Relaxed structures: P63/mmc MnTe(0001) on F-43m SiGe(110)

6 cells of MnTe(0001) on 4 of SiGe(110), with [2-1-10] along [1-10]; the film is strained by +3.5% and −4.9% in the plane and +0.6% along its normal. The learned potential PET-MAD placed the film on the substrate, for up to three pairs of terminations. DFT then relaxed up to 6 Å on each side of the interface, with the rest of the substrate held and the rest of the film rigid, and the same atoms of each slab alone.

The interface (48 Ge, 8 H, 42 Mn, 48 Si and 42 Te atoms), relaxed in r2SCAN+rVV10:
188
Lattice="3.9106 0 0 0 22.122 0 0 0 61.44" pbc="T T F"
H 0.014 0.519 6.726
H 1.962 3.64 6.696
H 0.014 6.05 6.726
H 1.962 9.171 6.696
H 0.014 11.581 6.726
H 1.962 14.701 6.696
H 0.014 17.111 6.726
H 1.962 20.232 6.696
Si 0.007 1.399 7.933
Ge 1.963 2.748 7.948
Si 0.007 6.929 7.933
Ge 1.963 8.278 7.948
Si 0.007 12.46 7.933
Ge 1.963 13.809 7.948
Si 0.007 17.99 7.933
Ge 1.963 19.339 7.948
Ge 0.007 0.002 9.868
Si 1.961 4.153 9.867
Ge 0.007 5.533 9.868
Si 1.961 9.684 9.867
Ge 0.007 11.063 9.868
Si 1.961 15.214 9.867
Ge 0.007 16.594 9.868
Si 1.961 20.745 9.867
Si 0.003 1.384 11.821
Ge 1.959 2.766 11.823
Si 0.003 6.914 11.821
Ge 1.959 8.297 11.823
Si 0.003 12.445 11.821
Ge 1.959 13.828 11.823
Si 0.003 17.975 11.821
Ge 1.959 19.358 11.823
Ge 0 0 13.777
Si 1.955 4.148 13.777
Ge 0 5.53 13.777
Si 1.955 9.678 13.777
Ge 0 11.061 13.777
Si 1.955 15.209 13.777
Ge 0 16.591 13.777
Si 1.955 20.739 13.777
Si 0 1.383 15.732
Ge 1.955 2.765 15.732
Si 0 6.913 15.732
Ge 1.955 8.296 15.732
Si 0 12.444 15.732
Ge 1.955 13.826 15.732
Si 0 17.974 15.732
Ge 1.955 19.357 15.732
Ge 0 0 17.687
Si 1.955 4.148 17.687
Ge 0 5.53 17.687
Si 1.955 9.678 17.687
Ge 0 11.061 17.687
Si 1.955 15.209 17.687
Ge 0 16.591 17.687
Si 1.955 20.739 17.687
Si 0 1.383 19.642
Ge 1.955 2.765 19.642
Si 0 6.913 19.642
Ge 1.955 8.296 19.642
Si 0 12.444 19.642
Ge 1.955 13.826 19.642
Si 0 17.974 19.642
Ge 1.955 19.357 19.642
Ge 0 0 21.598
Si 1.955 4.148 21.598
Ge 0 5.53 21.598
Si 1.955 9.678 21.598
Ge 0 11.061 21.598
Si 1.955 15.209 21.598
Ge 0 16.591 21.598
Si 1.955 20.739 21.598
Si 0 1.383 23.553
Ge 1.955 2.765 23.553
Si 0 6.913 23.553
Ge 1.955 8.296 23.553
Si 0 12.444 23.553
Ge 1.955 13.826 23.553
Si 0 17.974 23.553
Ge 1.955 19.357 23.553
Si 1.919 4.112 25.523
Ge 3.879 5.507 25.514
Si 1.97 9.704 25.518
Ge 0.022 11.093 25.517
Ge 0.009 16.514 25.47
Si 1.944 20.8 25.47
Ge 3.892 0.065 25.566
Si 1.971 15.13 25.589
Si 0.015 17.971 27.336
Ge 1.952 19.327 27.32
Si 3.883 6.919 27.443
Ge 1.931 8.295 27.446
Ge 1.87 2.782 27.541
Si 0.078 12.434 27.516
Si 3.814 1.349 27.642
Ge 2.051 13.849 27.696
Si 1.895 4.466 29.282
Ge 3.905 10.837 29.32
Ge 0.229 16.622 29.277
Si 1.759 20.598 29.304
Ge 3.856 5.846 29.602
Si 1.946 9.398 29.612
Ge 3.74 21.966 29.613
Si 2.143 15.275 29.752
Te 1.301 18.603 30.95
Mn 3.849 8.047 31.114
Te 1.835 3.02 31.388
Te 3.893 12.315 31.475
Mn 3.792 1.059 31.826
Mn 1.94 14.514 32.25
Mn 1.894 10.773 32.865
Mn 3.45 18.757 33.003
Mn 3.771 4.126 33.124
Te 3.811 8.944 33.836
Te 3.74 16.2 33.912
Te 1.806 5.57 34.404
Te 1.65 20.232 34.373
Te 3.743 1.697 34.455
Te 1.799 12.85 34.601
Mn 1.797 7.977 35.882
Mn 1.793 15.398 35.893
Mn 1.784 0.547 36.01
Mn 3.742 4.314 36.08
Mn 3.745 11.735 36.127
Mn 3.666 19.114 36.084
Te 1.776 3.031 37.658
Te 3.732 6.718 37.658
Te 1.776 10.405 37.658
Te 3.732 14.092 37.658
Te 1.776 17.779 37.658
Te 3.732 21.466 37.658
Mn 1.776 0.597 39.313
Mn 3.731 4.284 39.313
Mn 1.776 7.971 39.313
Mn 3.731 11.658 39.313
Mn 1.776 15.345 39.313
Mn 3.731 19.032 39.313
Te 3.732 1.854 40.965
Te 1.777 5.541 40.965
Te 3.732 9.228 40.965
Te 1.777 12.915 40.965
Te 3.732 16.602 40.965
Te 1.777 20.289 40.965
Mn 1.776 0.6 42.617
Mn 3.731 4.287 42.617
Mn 1.776 7.974 42.617
Mn 3.731 11.661 42.617
Mn 1.776 15.348 42.617
Mn 3.731 19.035 42.617
Te 1.776 3.031 44.27
Te 3.732 6.718 44.27
Te 1.776 10.405 44.27
Te 3.732 14.092 44.27
Te 1.776 17.779 44.27
Te 3.732 21.466 44.27
Mn 1.776 0.597 45.925
Mn 3.731 4.284 45.925
Mn 1.776 7.971 45.925
Mn 3.731 11.658 45.925
Mn 1.776 15.345 45.925
Mn 3.731 19.032 45.925
Te 3.732 1.854 47.577
Te 1.777 5.541 47.577
Te 3.732 9.228 47.577
Te 1.777 12.915 47.577
Te 3.732 16.602 47.577
Te 1.777 20.289 47.577
Mn 3.732 4.389 49.247
Mn 3.732 11.763 49.247
Mn 3.732 19.137 49.247
Mn 1.776 0.504 49.368
Mn 1.776 7.878 49.368
Mn 1.776 15.252 49.368
Te 1.78 3.057 50.804
Te 1.78 10.431 50.804
Te 1.78 17.805 50.804
Te 3.732 6.732 51.364
Te 3.732 14.106 51.364
Te 3.732 21.48 51.364
Mn 3.735 4.089 52.55
Mn 3.735 11.463 52.55
Mn 3.735 18.837 52.55
Mn 1.782 1.118 52.954
Mn 1.782 8.492 52.954
Mn 1.782 15.866 52.954
Te 3.737 2.281 54.545
Te 3.737 9.655 54.545
Te 3.737 17.029 54.545

The strained slab of P63/mmc MnTe(0001) alone (42 Mn and 42 Te atoms), relaxed in r2SCAN+rVV10:
84
Lattice="3.9106 0 0 0 22.122 0 0 0 38.4" pbc="T T F"
Te 1.774 2.595 7.54
Te 1.777 9.968 7.54
Te 1.776 17.34 7.54
Mn 3.729 3.771 9.056
Mn 3.732 11.145 9.056
Mn 3.732 18.517 9.055
Mn 1.776 0.753 9.459
Mn 1.777 8.126 9.46
Mn 1.777 15.499 9.459
Te 1.777 5.525 10.581
Te 1.777 12.898 10.581
Te 1.776 20.272 10.58
Te 3.732 1.815 11.123
Te 3.732 9.189 11.124
Te 3.732 16.562 11.123
Mn 3.732 4.395 12.466
Mn 3.732 11.769 12.466
Mn 3.732 19.142 12.466
Mn 1.777 0.525 12.629
Mn 1.777 7.901 12.631
Mn 1.777 15.274 12.631
Te 1.777 3.041 14.242
Te 3.733 6.728 14.242
Te 1.777 10.415 14.242
Te 3.733 14.102 14.242
Te 1.777 17.789 14.242
Te 3.733 21.476 14.242
Mn 1.777 0.607 15.897
Mn 3.732 4.294 15.897
Mn 1.777 7.981 15.897
Mn 3.732 11.668 15.897
Mn 1.777 15.355 15.897
Mn 3.732 19.042 15.897
Te 3.733 1.864 17.549
Te 1.778 5.551 17.549
Te 3.733 9.238 17.549
Te 1.778 12.925 17.549
Te 3.733 16.612 17.549
Te 1.778 20.299 17.549
Mn 1.777 0.61 19.201
Mn 3.732 4.297 19.201
Mn 1.777 7.984 19.201
Mn 3.732 11.671 19.201
Mn 1.777 15.358 19.201
Mn 3.732 19.045 19.201
Te 1.777 3.041 20.854
Te 3.733 6.728 20.854
Te 1.777 10.415 20.854
Te 3.733 14.102 20.854
Te 1.777 17.789 20.854
Te 3.733 21.476 20.854
Mn 1.777 0.607 22.509
Mn 3.732 4.294 22.509
Mn 1.777 7.981 22.509
Mn 3.732 11.668 22.509
Mn 1.777 15.355 22.509
Mn 3.732 19.042 22.509
Te 3.733 1.864 24.16
Te 1.778 5.551 24.16
Te 3.733 9.238 24.16
Te 1.778 12.925 24.16
Te 3.733 16.612 24.16
Te 1.778 20.299 24.16
Mn 3.733 4.399 25.831
Mn 3.733 11.773 25.831
Mn 3.733 19.147 25.831
Mn 1.777 0.514 25.952
Mn 1.777 7.888 25.952
Mn 1.777 15.262 25.952
Te 1.78 3.067 27.388
Te 1.78 10.441 27.388
Te 1.78 17.815 27.388
Te 3.733 6.742 27.948
Te 3.733 14.116 27.948
Te 3.733 21.49 27.948
Mn 3.736 4.099 29.134
Mn 3.736 11.473 29.134
Mn 3.736 18.847 29.134
Mn 1.783 1.128 29.538
Mn 1.783 8.502 29.538
Mn 1.783 15.876 29.538
Te 3.738 2.291 31.129
Te 3.738 9.665 31.129
Te 3.738 17.039 31.129
